Relaxed structures from a DFT study of these cases, among others:
- the reaction Ni(CH3)* + F* + CH4(g) → Ni(CH3)2* + HF(g) at a top Ni atom (originally bonded to 5 F) on NiF2(110)
- the reaction Ni(CH3)2* → Ni vacancy + Ni(CH3)2(g) at a top Ni atom (originally bonded to 5 F) on NiF2(110)
- the reaction Ni* + 2 F* → Ni vacancy + NiF2(g) at a top Ni atom (originally bonded to 5 F) on NiF2(110)
- the reaction Ni* + 2 F* + 2 CH4(g) → Ni vacancy + Ni(CH3)2(g) + 2 HF(g) at a top Ni atom (originally bonded to 5 F) on NiF2(110)
- the vacancy left by removing a top Ni atom (originally bonded to 5 F) and 2 F on NiF2(110)
- the etch reaction NiF2(s) + 2 CH4(g) → Ni(CH3)2(g) + 2 HF(g) of bulk NiF2 (P42/mnm)
- the reaction Ni(CH3)* + F* + Al(CH3)3(g) → Ni(CH3)2* + AlF(CH3)2(g) at a top Ni atom (originally bonded to 5 F) on NiF2(110)
- the reaction Ni* + 2 F* + 2 Al(CH3)3(g) → Ni vacancy + Ni(CH3)2(g) + 2 AlF(CH3)2(g) at a top Ni atom (originally bonded to 5 F) on NiF2(110)

They can include metastable forms and reference structures, such as a clean host or a free molecule. Learned potentials proposed many of the starting structures, and made any amorphous part.

A slab (C2F70H6Ni36), relaxed in r2SCAN+rVV10 with the first 30 atoms held:
114
Lattice="11.2599 0 0 -3.6543 10.6504 0 0 0 30" pbc="T T F"
F 0.008 0.012 6.001
F 8.783 1.787 6
F 6.296 3.562 6.001
F 3.811 5.337 6.001
F 1.325 7.111 6
F -1.161 8.887 6.001
F 2.423 0.765 7.205
Ni 10.013 0.883 7.187
F 6.344 1 7.158
F -0.063 2.54 7.206
Ni 7.528 2.658 7.186
F 3.859 2.776 7.16
F 8.711 4.315 7.204
Ni 5.042 4.434 7.188
F 1.372 4.551 7.16
F 6.225 6.09 7.204
Ni 2.556 6.208 7.188
F -1.113 6.326 7.159
F 3.739 7.865 7.205
Ni 0.071 7.983 7.187
F 7.661 8.101 7.16
F 1.253 9.64 7.204
Ni -2.415 9.759 7.188
F 5.175 9.876 7.16
Ni 4.384 0.884 7.308
Ni 1.899 2.659 7.31
Ni -0.588 4.435 7.309
Ni 8.187 6.209 7.308
Ni 5.702 7.985 7.309
Ni 3.214 9.76 7.309
F 6.26 3.513 8.535
F 1.306 7.077 8.549
F -1.188 8.856 8.546
F 8.752 1.736 8.554
F 3.787 5.304 8.562
F 7.578 10.619 8.56
F -0.548 4.483 9.234
F 8.242 6.241 9.249
F 5.725 8.045 9.25
F 4.423 0.935 9.251
F 1.917 2.723 9.255
F 3.251 9.81 9.259
Ni 0.016 0.017 10.532
F 2.003 0.201 10.483
Ni 3.14 1.813 10.525
Ni 8.8 1.808 10.521
F -0.464 1.942 10.506
Ni 6.31 3.566 10.482
F 8.294 3.735 10.453
Ni 3.819 5.352 10.535
F 5.81 5.514 10.473
Ni 1.321 7.122 10.516
Ni 6.979 7.105 10.503
F 3.334 7.292 10.507
Ni -1.151 8.901 10.509
F 0.847 9.074 10.468
Ni 5.651 0.013 10.559
F 6.796 1.618 10.589
F 4.304 3.409 10.597
Ni 0.645 3.595 10.584
F 1.843 5.188 10.614
Ni -1.776 5.322 10.595
F -0.669 6.97 10.57
F 8.104 8.729 10.594
Ni 4.46 8.904 10.557
F 5.624 10.497 10.63
F 4.353 0.878 11.799
F 1.909 2.668 11.847
F -0.577 4.425 11.801
F 8.141 6.198 11.823
F 5.705 7.945 11.79
F 3.195 9.728 11.885
F 8.855 1.896 12.509
F 6.359 3.642 12.454
F 1.373 7.235 12.491
F -1.105 8.999 12.49
F 0.101 0.068 12.59
F 3.887 5.424 12.602
F 5.312 9.944 13.646
Ni 4.414 0.927 13.723
F 6.375 1.093 13.707
Ni 5.783 7.972 13.693
Ni 10.113 1.064 13.776
Ni 7.541 2.741 13.841
Ni 1.932 2.763 13.792
F 3.94 2.835 13.782
Ni 5.139 4.416 13.757
Ni 8.319 6.17 13.764
Ni 2.502 6.324 13.794
F -1.108 6.531 13.842
F 7.721 8.159 13.84
Ni -2.31 9.765 13.83
F 3.842 7.846 13.92
Ni 0.074 8.036 13.89
F 1.243 9.707 13.909
Ni 3.243 9.81 13.911
F 2.443 0.799 13.954
F 8.57 4.334 14.044
F 6.216 6.093 14.012
F 0.102 2.44 14.143
F 1.956 4.585 14.321
F 6.171 3.487 15.049
F 8.707 1.662 15.078
F 1.422 7.24 15.068
F -1.162 8.975 15.108
H 0.21 0.334 15.203
Ni 5.132 10.417 15.655
C 7.115 10.458 15.894
H 2.516 9.098 15.967
H 7.499 9.439 16.006
C 3.203 9.934 16.131
H 6.274 0.184 16.337
H 10.973 0.346 16.825
H 3.672 9.646 17.093

A slab (C2F70H6Ni36), relaxed in r2SCAN+rVV10 with the first 30 atoms held:
114
Lattice="11.2599 0 0 -3.6543 10.6504 0 0 0 30" pbc="T T F"
F 0.008 0.012 6.001
F 8.783 1.787 6
F 6.296 3.562 6.001
F 3.811 5.337 6.001
F 1.325 7.111 6
F -1.161 8.887 6.001
F 2.423 0.765 7.205
Ni 10.013 0.883 7.187
F 6.344 1 7.158
F -0.063 2.54 7.206
Ni 7.528 2.658 7.186
F 3.859 2.776 7.16
F 8.711 4.315 7.204
Ni 5.042 4.434 7.188
F 1.372 4.551 7.16
F 6.225 6.09 7.204
Ni 2.556 6.208 7.188
F -1.113 6.326 7.159
F 3.739 7.865 7.205
Ni 0.071 7.983 7.187
F 7.661 8.101 7.16
F 1.253 9.64 7.204
Ni -2.415 9.759 7.188
F 5.175 9.876 7.16
Ni 4.384 0.884 7.308
Ni 1.899 2.659 7.31
Ni -0.588 4.435 7.309
Ni 8.187 6.209 7.308
Ni 5.702 7.985 7.309
Ni 3.214 9.76 7.309
F 8.753 1.744 8.541
F 1.307 7.083 8.545
F -1.185 8.86 8.548
F 7.584 10.62 8.543
F 6.262 3.528 8.559
F 3.799 5.303 8.557
F 4.405 0.955 9.245
F -0.568 4.467 9.237
F 3.257 9.788 9.246
F 1.922 2.722 9.262
F 8.199 6.216 9.265
F 5.729 7.99 9.258
Ni 0.024 -0.001 10.505
Ni 5.635 0.021 10.501
F 2.02 0.204 10.479
Ni 3.142 1.819 10.543
Ni 8.809 1.785 10.497
F -0.461 1.937 10.495
Ni 6.317 3.549 10.518
F 8.288 3.715 10.49
Ni 3.791 5.354 10.513
Ni 1.295 7.124 10.512
F 3.312 7.292 10.504
Ni -1.164 8.898 10.523
F 0.834 9.082 10.468
F 6.797 1.612 10.56
F 4.317 3.413 10.633
Ni 0.636 3.589 10.595
F 1.816 5.19 10.567
Ni -1.794 5.317 10.596
F 5.794 5.482 10.572
F -0.693 6.965 10.552
Ni 6.962 7.087 10.568
F 8.1 8.699 10.565
Ni 4.486 8.873 10.551
F 5.625 10.479 10.568
F 4.413 0.92 11.815
F -0.595 4.429 11.805
F 5.679 7.924 11.849
F 3.185 9.77 11.791
F 1.965 2.725 11.862
F 8.12 6.126 11.869
F 0.11 0.022 12.481
F 8.839 1.838 12.483
F 3.757 5.431 12.549
F 1.29 7.204 12.487
F -1.118 8.988 12.503
F 6.405 3.517 12.58
Ni 5.075 4.491 13.586
F 5.209 9.988 13.584
Ni 4.422 0.905 13.743
Ni 10.145 0.95 13.74
Ni 3.255 9.807 13.715
Ni 1.925 2.747 13.815
Ni 8.204 6.202 13.825
Ni 2.417 6.326 13.81
F 3.697 7.891 13.814
Ni 5.701 8.071 13.849
F 7.691 8.142 13.798
F 2.478 0.823 13.895
F 6.414 1.084 13.915
F 0.07 2.457 13.929
Ni 7.724 2.624 13.862
F 4.062 2.855 13.939
F -1.21 6.502 13.905
Ni 0.001 8.016 13.909
F 1.297 9.691 13.914
Ni -2.364 9.79 13.856
F 6.097 6.084 13.999
F 8.178 4.367 14.423
F 1.997 4.559 14.375
F 8.823 1.57 15.11
F 1.34 7.216 15.082
F -1.151 9.014 15.115
F 7.58 10.643 15.1
H 6.249 8.661 15.552
H 4.432 8.943 15.811
C 5.436 8.975 16.242
Ni 9.797 0.21 16.564
H -0.506 2.537 16.782
H 5.444 8.264 17.072
C 10.545 1.745 17.505
H 0.207 1.437 18.006
H 9.831 2.109 18.249

A slab (C2F70H6Ni36, net moment 2 μB), relaxed in r2SCAN+rVV10 with the first 30 atoms held:
114
Lattice="11.2599 0 0 -3.6543 10.6504 0 0 0 30" pbc="T T F"
F 0.008 0.012 6.001
F 8.783 1.787 6
F 6.296 3.562 6.001
F 3.811 5.337 6.001
F 1.325 7.111 6
F -1.161 8.887 6.001
F 2.423 0.765 7.205
Ni 10.013 0.883 7.187
F 6.344 1 7.158
F -0.063 2.54 7.206
Ni 7.528 2.658 7.186
F 3.859 2.776 7.16
F 8.711 4.315 7.204
Ni 5.042 4.434 7.188
F 1.372 4.551 7.16
F 6.225 6.09 7.204
Ni 2.556 6.208 7.188
F -1.113 6.326 7.159
F 3.739 7.865 7.205
Ni 0.071 7.983 7.187
F 7.661 8.101 7.16
F 1.253 9.64 7.204
Ni -2.415 9.759 7.188
F 5.175 9.876 7.16
Ni 4.384 0.884 7.308
Ni 1.899 2.659 7.31
Ni -0.588 4.435 7.309
Ni 8.187 6.209 7.308
Ni 5.702 7.985 7.309
Ni 3.214 9.76 7.309
F 1.308 7.087 8.54
F -1.182 8.862 8.548
F 8.765 1.76 8.559
F 6.281 3.538 8.559
F 3.799 5.317 8.55
F 7.592 10.638 8.555
F 4.382 0.909 9.245
F 5.709 7.985 9.247
F 3.23 9.766 9.245
F 1.904 2.68 9.253
F -0.592 4.442 9.254
F 8.203 6.191 9.256
Ni 5.63 0.005 10.521
F 1.985 0.189 10.533
Ni 8.78 1.77 10.539
F 4.299 3.377 10.54
Ni 0.652 3.566 10.545
Ni 6.303 3.553 10.536
F 8.305 3.716 10.547
F 1.788 5.178 10.51
Ni 3.78 5.307 10.512
F -0.685 6.935 10.533
Ni 1.308 7.122 10.5
Ni 6.95 7.083 10.529
F 3.319 7.257 10.531
F 8.081 8.69 10.523
Ni -1.18 8.884 10.522
Ni 4.461 8.863 10.532
F 0.824 9.061 10.487
F 5.597 10.466 10.541
Ni 7.598 10.639 10.533
F 6.78 1.603 10.551
Ni 3.133 1.789 10.559
F -0.476 1.944 10.56
Ni -1.804 5.315 10.589
F 5.774 5.497 10.554
F 4.387 0.861 11.792
F 1.94 2.78 11.842
F 8.157 6.188 11.827
F 5.688 7.951 11.82
F 3.202 9.727 11.815
F -0.52 4.456 11.875
F 8.793 1.753 12.523
F 6.331 3.608 12.518
F 3.616 5.19 12.534
F 1.328 7.207 12.477
F -1.19 8.876 12.49
F 7.569 10.605 12.512
H 0.006 2.315 13.143
Ni 2.169 3.671 13.613
Ni 4.351 0.864 13.736
F 3.942 2.761 13.698
F -1.048 6.345 13.729
F 6.359 0.99 13.847
Ni 8.233 6.143 13.767
Ni 2.393 6.262 13.835
Ni 5.718 7.943 13.756
Ni 3.19 9.728 13.753
F 2.483 0.626 13.916
Ni 9.976 0.801 13.864
Ni 7.559 2.676 13.896
F 8.703 4.307 13.938
Ni 5.05 4.38 13.865
Ni -0.123 4.61 13.871
F 3.749 7.783 13.894
Ni 0.031 8.034 13.852
F 7.666 8.044 13.864
F 1.248 9.637 13.888
Ni -2.407 9.745 13.893
F 5.148 9.825 13.867
F 6.175 6.045 13.959
C 0.306 2.78 14.094
H 1.252 2.265 14.416
H -0.343 2.553 14.944
F 3.29 4.879 14.928
F 8.776 1.706 15.071
F 6.246 3.518 15.081
F 1.372 7.283 15.057
F -1.238 8.765 15.092
F 7.535 10.575 15.066
C 0.036 4.799 15.75
H 0.005 5.871 15.922
H -0.867 4.296 16.107
H 0.926 4.36 16.196

A slab (C2F70H6Ni36, net moment 2.9 μB), relaxed in r2SCAN+rVV10 with the first 30 atoms held:
114
Lattice="11.2599 0 0 -3.6543 10.6504 0 0 0 30" pbc="T T F"
F 0.008 0.012 6.001
F 8.783 1.787 6
F 6.296 3.562 6.001
F 3.811 5.337 6.001
F 1.325 7.111 6
F -1.161 8.887 6.001
F 2.423 0.765 7.205
Ni 10.013 0.883 7.187
F 6.344 1 7.158
F -0.063 2.54 7.206
Ni 7.528 2.658 7.186
F 3.859 2.776 7.16
F 8.711 4.315 7.204
Ni 5.042 4.434 7.188
F 1.372 4.551 7.16
F 6.225 6.09 7.204
Ni 2.556 6.208 7.188
F -1.113 6.326 7.159
F 3.739 7.865 7.205
Ni 0.071 7.983 7.187
F 7.661 8.101 7.16
F 1.253 9.64 7.204
Ni -2.415 9.759 7.188
F 5.175 9.876 7.16
Ni 4.384 0.884 7.308
Ni 1.899 2.659 7.31
Ni -0.588 4.435 7.309
Ni 8.187 6.209 7.308
Ni 5.702 7.985 7.309
Ni 3.214 9.76 7.309
F 6.261 3.519 8.54
F 1.296 7.072 8.544
F 7.586 10.614 8.544
F 8.752 1.744 8.554
F 3.787 5.298 8.559
F -1.189 8.853 8.566
F -0.539 4.506 9.238
F 3.243 9.799 9.249
F 4.407 0.948 9.252
F 1.917 2.721 9.263
F 8.241 6.251 9.264
F 5.757 8.027 9.254
Ni 0.005 0.032 10.496
Ni 5.637 0.023 10.529
F 2.007 0.192 10.499
Ni 3.137 1.81 10.543
Ni 8.793 1.804 10.529
F -0.48 1.966 10.467
Ni 6.313 3.564 10.492
F 8.3 3.737 10.467
Ni 3.83 5.351 10.529
F 5.825 5.513 10.488
Ni 1.33 7.12 10.496
Ni 6.986 7.107 10.549
F 3.34 7.288 10.478
Ni -1.156 8.905 10.54
Ni 4.481 8.892 10.528
F 0.833 9.076 10.481
F 6.791 1.617 10.578
F 4.303 3.408 10.616
Ni 0.641 3.6 10.59
F 1.847 5.185 10.614
Ni -1.778 5.325 10.592
F -0.669 6.978 10.617
F 8.113 8.73 10.626
F 5.615 10.5 10.582
F 4.366 0.878 11.812
F -0.583 4.442 11.818
F 5.704 7.97 11.814
F 3.198 9.736 11.809
F 1.866 2.619 11.859
F 8.181 6.19 11.875
F 0.027 0.131 12.474
F 8.824 1.848 12.536
F 6.394 3.615 12.463
F 1.407 7.251 12.459
F 3.932 5.455 12.572
F -1.106 8.998 12.606
Ni 10.06 0.935 13.843
Ni 4.407 0.965 13.768
F 6.392 1.061 13.823
Ni 1.858 2.737 13.797
Ni 7.55 2.728 13.832
F 3.873 2.864 13.845
Ni 5.121 4.444 13.775
Ni 8.273 6.211 13.821
Ni 2.587 6.305 13.778
Ni 0.159 8.009 13.807
Ni 5.767 8.04 13.768
Ni -2.447 9.847 13.784
Ni 3.236 9.797 13.773
F 5.212 9.95 13.824
F 7.731 8.16 13.857
F 2.429 0.784 14.016
F 1.762 4.608 13.987
F 6.242 6.112 14.005
F 3.806 7.889 13.982
F 1.243 9.703 13.979
F 8.719 4.339 14.147
F -0.053 2.555 14.208
F -1.218 6.751 14.219
F 6.215 3.514 15.038
F 1.423 7.211 15.027
F 8.815 1.852 15.111
F 7.591 10.592 15.053
Ni 9.946 3.459 15.627
H 0.232 5.322 15.626
C 0.001 4.586 16.391
H 0.831 3.878 16.518
H 7.869 3.516 16.763
C 8.819 3.957 17.07
H 8.733 5.036 17.182
H -0.224 5.059 17.342
H 9.189 3.516 17.995

A slab (C2F70H6Ni36, net moment 0.9 μB), relaxed in r2SCAN+rVV10 with the first 30 atoms held:
114
Lattice="11.2599 0 0 -3.6543 10.6504 0 0 0 30" pbc="T T F"
F 0.008 0.012 6.001
F 8.783 1.787 6
F 6.296 3.562 6.001
F 3.811 5.337 6.001
F 1.325 7.111 6
F -1.161 8.887 6.001
F 2.423 0.765 7.205
Ni 10.013 0.883 7.187
F 6.344 1 7.158
F -0.063 2.54 7.206
Ni 7.528 2.658 7.186
F 3.859 2.776 7.16
F 8.711 4.315 7.204
Ni 5.042 4.434 7.188
F 1.372 4.551 7.16
F 6.225 6.09 7.204
Ni 2.556 6.208 7.188
F -1.113 6.326 7.159
F 3.739 7.865 7.205
Ni 0.071 7.983 7.187
F 7.661 8.101 7.16
F 1.253 9.64 7.204
Ni -2.415 9.759 7.188
F 5.175 9.876 7.16
Ni 4.384 0.884 7.308
Ni 1.899 2.659 7.31
Ni -0.588 4.435 7.309
Ni 8.187 6.209 7.308
Ni 5.702 7.985 7.309
Ni 3.214 9.76 7.309
F 6.259 3.519 8.544
F 1.296 7.071 8.543
F 7.583 10.613 8.54
F 8.751 1.744 8.554
F 3.787 5.298 8.567
F -1.189 8.851 8.558
F -0.535 4.505 9.238
F 3.244 9.8 9.249
F 4.407 0.953 9.253
F 1.921 2.726 9.266
F 8.239 6.246 9.262
F 5.753 8.027 9.253
Ni 0.005 0.028 10.491
Ni 5.639 0.026 10.528
F 2.006 0.202 10.481
Ni 3.138 1.816 10.548
Ni 8.796 1.804 10.53
F -0.476 1.965 10.465
Ni 6.318 3.568 10.497
F 8.304 3.736 10.464
Ni 3.825 5.349 10.543
F 5.816 5.513 10.5
Ni 1.331 7.121 10.496
Ni 6.982 7.106 10.542
F 3.343 7.284 10.48
Ni -1.153 8.913 10.526
Ni 4.48 8.891 10.529
F 0.839 9.077 10.474
F 6.793 1.621 10.582
F 4.308 3.409 10.63
Ni 0.642 3.598 10.593
F 1.845 5.184 10.62
Ni -1.774 5.327 10.591
F -0.667 6.982 10.614
F 8.115 8.725 10.612
F 5.613 10.5 10.578
F 4.37 0.883 11.813
F -0.582 4.441 11.819
F 5.7 7.963 11.813
F 3.197 9.735 11.809
F 1.883 2.648 11.875
F 8.156 6.162 11.859
F 0.026 0.113 12.46
F 8.829 1.85 12.537
F 6.41 3.626 12.476
F 1.431 7.24 12.459
F 3.893 5.428 12.612
F -1.086 9.054 12.563
Ni 10.072 0.916 13.825
Ni 4.421 0.97 13.767
F 6.408 1.066 13.82
Ni 1.878 2.743 13.821
Ni 7.571 2.728 13.849
Ni 5.14 4.433 13.781
Ni 8.273 6.195 13.797
Ni 2.538 6.305 13.81
Ni 5.768 8.03 13.769
Ni 0.148 8.063 13.774
F 7.738 8.141 13.842
Ni -2.424 9.835 13.778
Ni 3.244 9.793 13.773
F 5.215 9.938 13.822
F 3.895 2.866 13.854
F 2.444 0.79 14.008
F 6.24 6.102 14.02
F -1.187 6.721 13.955
F 3.798 7.876 13.984
F 1.258 9.72 13.985
F -0.038 2.537 14.123
F 8.731 4.337 14.235
F 1.809 4.59 14.227
F 1.376 7.245 15.026
F 7.594 10.566 15.037
F 8.841 1.839 15.107
F 6.239 3.52 15.053
H -0.266 5.569 15.5
Ni 10.039 3.4 15.625
C -0.491 4.969 16.377
H 10.539 1.445 16.863
H -1.332 5.382 16.95
H 0.674 2.559 17.048
H 0.379 4.874 17.019
C -0.411 2.471 17.07
H -0.793 2.824 18.027

A slab (C2F70H6Ni36, net moment 2 μB), relaxed in r2SCAN+rVV10 with the first 30 atoms held:
114
Lattice="11.2599 0 0 -3.6543 10.6504 0 0 0 30" pbc="T T F"
F 0.008 0.012 6.001
F 8.783 1.787 6
F 6.296 3.562 6.001
F 3.811 5.337 6.001
F 1.325 7.111 6
F -1.161 8.887 6.001
F 2.423 0.765 7.205
Ni 10.013 0.883 7.187
F 6.344 1 7.158
F -0.063 2.54 7.206
Ni 7.528 2.658 7.186
F 3.859 2.776 7.16
F 8.711 4.315 7.204
Ni 5.042 4.434 7.188
F 1.372 4.551 7.16
F 6.225 6.09 7.204
Ni 2.556 6.208 7.188
F -1.113 6.326 7.159
F 3.739 7.865 7.205
Ni 0.071 7.983 7.187
F 7.661 8.101 7.16
F 1.253 9.64 7.204
Ni -2.415 9.759 7.188
F 5.175 9.876 7.16
Ni 4.384 0.884 7.308
Ni 1.899 2.659 7.31
Ni -0.588 4.435 7.309
Ni 8.187 6.209 7.308
Ni 5.702 7.985 7.309
Ni 3.214 9.76 7.309
F 1.309 7.089 8.54
F -1.181 8.864 8.549
F 8.766 1.761 8.559
F 6.282 3.539 8.559
F 3.8 5.32 8.55
F 7.593 10.639 8.555
F 4.377 0.903 9.245
F 5.705 7.979 9.247
F 3.226 9.76 9.245
F 1.899 2.674 9.253
F -0.596 4.436 9.254
F 8.199 6.186 9.257
Ni 5.628 0 10.52
F 1.982 0.184 10.539
F 6.776 1.6 10.544
Ni 8.776 1.766 10.539
F 4.295 3.372 10.534
Ni 6.299 3.549 10.536
Ni 0.648 3.562 10.545
F 1.785 5.173 10.502
Ni 3.777 5.302 10.513
F -0.689 6.931 10.527
Ni 1.304 7.117 10.501
Ni 6.947 7.079 10.53
F 3.316 7.253 10.539
F 8.079 8.687 10.517
Ni -1.184 8.879 10.522
Ni 4.458 8.859 10.533
F 0.819 9.057 10.495
F 5.594 10.462 10.534
Ni 7.594 10.634 10.532
Ni 3.13 1.784 10.558
F -0.479 1.94 10.567
F 8.302 3.713 10.553
Ni -1.807 5.312 10.589
F 5.771 5.492 10.562
F 4.388 0.863 11.791
F 1.938 2.775 11.84
F 8.159 6.19 11.828
F 5.69 7.951 11.82
F 3.203 9.728 11.814
F -0.52 4.459 11.876
F 8.784 1.74 12.522
F 6.321 3.594 12.517
F 3.604 5.176 12.534
F 1.316 7.192 12.479
F -1.203 8.86 12.49
F 7.56 10.593 12.511
H -0.003 2.312 13.135
Ni 2.166 3.662 13.613
Ni 4.346 0.855 13.734
F 3.936 2.752 13.708
F -1.052 6.337 13.747
Ni 8.227 6.134 13.768
Ni 2.384 6.252 13.836
Ni 5.712 7.935 13.757
Ni 3.185 9.718 13.753
F 2.476 0.618 13.902
Ni 9.969 0.792 13.864
F 6.353 0.98 13.856
Ni 7.552 2.667 13.895
F 8.695 4.298 13.93
Ni 5.044 4.373 13.867
Ni -0.117 4.606 13.871
F 3.742 7.773 13.884
Ni 0.023 8.027 13.853
F 7.661 8.035 13.874
F 1.241 9.628 13.873
Ni -2.414 9.738 13.893
F 5.142 9.815 13.877
F 6.17 6.036 13.953
C 0.3 2.773 14.086
H 1.242 2.25 14.41
H -0.354 2.552 14.935
F 3.286 4.876 14.931
F 8.771 1.702 15.071
F 6.243 3.512 15.081
F 1.373 7.287 15.057
F -1.239 8.768 15.092
F 7.533 10.572 15.067
C 0.044 4.783 15.75
H 0.092 5.853 15.931
H -0.901 4.346 16.085
H 0.889 4.271 16.207

A slab (C2F70H6Ni36, net moment 0.9 μB), relaxed in r2SCAN+rVV10 with the first 30 atoms held:
114
Lattice="11.2599 0 0 -3.6543 10.6504 0 0 0 30" pbc="T T F"
F 0.008 0.012 6.001
F 8.783 1.787 6
F 6.296 3.562 6.001
F 3.811 5.337 6.001
F 1.325 7.111 6
F -1.161 8.887 6.001
F 2.423 0.765 7.205
Ni 10.013 0.883 7.187
F 6.344 1 7.158
F -0.063 2.54 7.206
Ni 7.528 2.658 7.186
F 3.859 2.776 7.16
F 8.711 4.315 7.204
Ni 5.042 4.434 7.188
F 1.372 4.551 7.16
F 6.225 6.09 7.204
Ni 2.556 6.208 7.188
F -1.113 6.326 7.159
F 3.739 7.865 7.205
Ni 0.071 7.983 7.187
F 7.661 8.101 7.16
F 1.253 9.64 7.204
Ni -2.415 9.759 7.188
F 5.175 9.876 7.16
Ni 4.384 0.884 7.308
Ni 1.899 2.659 7.31
Ni -0.588 4.435 7.309
Ni 8.187 6.209 7.308
Ni 5.702 7.985 7.309
Ni 3.214 9.76 7.309
F 6.275 3.539 8.543
F 1.305 7.084 8.545
F 7.599 10.634 8.54
F 8.766 1.765 8.552
F 3.798 5.314 8.566
F -1.178 8.867 8.564
F -0.569 4.457 9.238
F 4.379 0.895 9.254
F 1.889 2.675 9.263
F 8.203 6.205 9.261
F 5.713 7.984 9.255
F 3.207 9.749 9.253
F 6.773 1.588 10.509
Ni 3.129 1.784 10.542
Ni 8.772 1.772 10.526
F -0.496 1.938 10.537
Ni 6.295 3.534 10.496
F 8.283 3.709 10.535
Ni 3.808 5.321 10.542
Ni 1.311 7.093 10.5
Ni 6.959 7.088 10.541
F 3.323 7.259 10.545
Ni -1.175 8.882 10.538
Ni 4.458 8.868 10.538
F 0.817 9.05 10.543
F 5.59 10.472 10.508
Ni 1.969 10.647 10.538
Ni 7.587 10.649 10.492
F 1.987 0.171 10.561
F 4.288 3.382 10.557
Ni 0.63 3.575 10.592
F 1.83 5.16 10.562
Ni -1.795 5.306 10.587
F 5.803 5.485 10.564
F -0.687 6.957 10.56
F 8.096 8.701 10.552
F 4.384 0.893 11.825
F -0.559 4.477 11.808
F 5.71 7.986 11.824
F 3.206 9.744 11.829
F 1.918 2.664 11.856
F 8.181 6.219 11.853
F 8.711 1.694 12.526
F 6.294 3.467 12.471
F 1.35 7.149 12.47
F 7.521 10.612 12.463
F 3.829 5.326 12.609
F -1.173 8.909 12.601
Ni 4.379 0.914 13.787
Ni 10.009 0.868 13.824
F -0.12 2.514 13.787
Ni 1.831 2.69 13.797
Ni 7.528 2.656 13.837
Ni 5.098 4.378 13.791
Ni 2.5 6.22 13.811
Ni 8.235 6.163 13.791
Ni 0.104 7.945 13.804
Ni 5.724 7.985 13.786
Ni 3.188 9.724 13.801
Ni -2.486 9.794 13.783
F 2.395 0.738 13.932
F 8.717 4.268 13.853
F 6.207 6.054 13.935
F 3.749 7.802 13.938
F 1.191 9.637 13.937
F 6.361 0.994 13.96
F 3.843 2.816 13.97
F 7.696 8.102 13.957
F 5.158 9.884 13.961
F 1.644 4.543 14.149
F -1.219 6.609 14.145
F 7.607 10.636 15.042
F 8.922 1.966 15.103
F 6.276 3.547 15.051
F 1.355 7.163 15.051
Ni -1.1 3.64 15.184
H 0.827 2.409 15.988
H 8.282 4.687 16.253
H -1.48 5.71 16.391
C 0.216 3.181 16.48
C 9.343 4.718 16.523
H 0.808 4.064 16.72
H -0.216 2.744 17.377
H 9.472 4.382 17.547

A slab (C2F70H6Ni36), relaxed in r2SCAN+rVV10 with the first 30 atoms held:
114
Lattice="11.2599 0 0 -3.6543 10.6504 0 0 0 30" pbc="T T F"
F 0.008 0.012 6.001
F 8.783 1.787 6
F 6.296 3.562 6.001
F 3.811 5.337 6.001
F 1.325 7.111 6
F -1.161 8.887 6.001
F 2.423 0.765 7.205
Ni 10.013 0.883 7.187
F 6.344 1 7.158
F -0.063 2.54 7.206
Ni 7.528 2.658 7.186
F 3.859 2.776 7.16
F 8.711 4.315 7.204
Ni 5.042 4.434 7.188
F 1.372 4.551 7.16
F 6.225 6.09 7.204
Ni 2.556 6.208 7.188
F -1.113 6.326 7.159
F 3.739 7.865 7.205
Ni 0.071 7.983 7.187
F 7.661 8.101 7.16
F 1.253 9.64 7.204
Ni -2.415 9.759 7.188
F 5.175 9.876 7.16
Ni 4.384 0.884 7.308
Ni 1.899 2.659 7.31
Ni -0.588 4.435 7.309
Ni 8.187 6.209 7.308
Ni 5.702 7.985 7.309
Ni 3.214 9.76 7.309
F 1.293 7.067 8.545
F -1.193 8.844 8.542
F 7.58 10.616 8.549
F 8.75 1.742 8.55
F 6.263 3.516 8.551
F 3.786 5.296 8.555
F 4.423 0.951 9.245
F -0.538 4.493 9.244
F 3.258 9.825 9.243
F 1.922 2.73 9.262
F 8.236 6.269 9.264
F 5.758 8.029 9.253
F 2.02 0.197 10.45
F 3.334 7.304 10.443
F 0.852 9.077 10.442
Ni 0.017 0.038 10.514
Ni 5.642 0.026 10.519
Ni 3.151 1.81 10.532
Ni 8.793 1.809 10.518
F -0.477 1.972 10.475
Ni 6.312 3.577 10.52
F 8.297 3.748 10.469
Ni 3.836 5.357 10.526
F 5.841 5.522 10.475
Ni 1.338 7.122 10.505
Ni -1.149 8.908 10.498
Ni 4.476 8.898 10.514
F 6.785 1.623 10.598
F 4.314 3.406 10.611
Ni 0.656 3.594 10.613
F 1.844 5.188 10.614
Ni -1.791 5.341 10.571
F -0.658 6.973 10.611
Ni 6.987 7.116 10.566
F 8.11 8.734 10.602
F 5.617 10.5 10.598
F 4.372 0.846 11.821
F -0.614 4.455 11.81
F 5.634 7.945 11.81
F 3.186 9.733 11.823
F 1.922 2.595 11.851
F 8.215 6.235 11.904
F 0.079 0.13 12.486
F 8.792 1.855 12.503
F 6.399 3.662 12.512
F 3.954 5.488 12.506
F 1.425 7.278 12.489
F -1.069 8.99 12.485
F 1.492 4.62 13.569
F 7.562 8.313 13.613
Ni 4.411 0.942 13.75
H -1.202 4.846 13.735
Ni 5.651 8.042 13.739
Ni 10.055 0.95 13.838
F 6.373 1.05 13.829
F -0.018 2.522 13.81
Ni 1.96 2.709 13.825
Ni 7.543 2.675 13.823
F 3.972 2.838 13.791
Ni 2.592 6.225 13.821
Ni 0.126 8.034 13.776
Ni -2.407 9.821 13.82
Ni 3.214 9.802 13.755
F 5.161 9.955 13.822
Ni 5.13 4.529 13.872
Ni 8.291 6.513 13.868
F 2.496 0.755 14.013
F 6.302 6.204 14.008
F 3.702 7.926 14.034
F 1.25 9.677 14.036
C -1.742 5.177 14.643
F -1.381 8.476 14.893
F 8.815 1.895 15.032
F 6.399 3.611 15.04
Ni 0.154 4.127 14.973
F 3.816 5.343 15.044
F 1.101 6.877 14.965
F 7.598 10.641 15.04
H 8.982 4.391 15.182
H -1.196 5.849 15.326
H 2.385 2.659 15.783
C 1.52 3.268 16.12
H 1.997 4.081 16.671
H 0.974 2.598 16.789
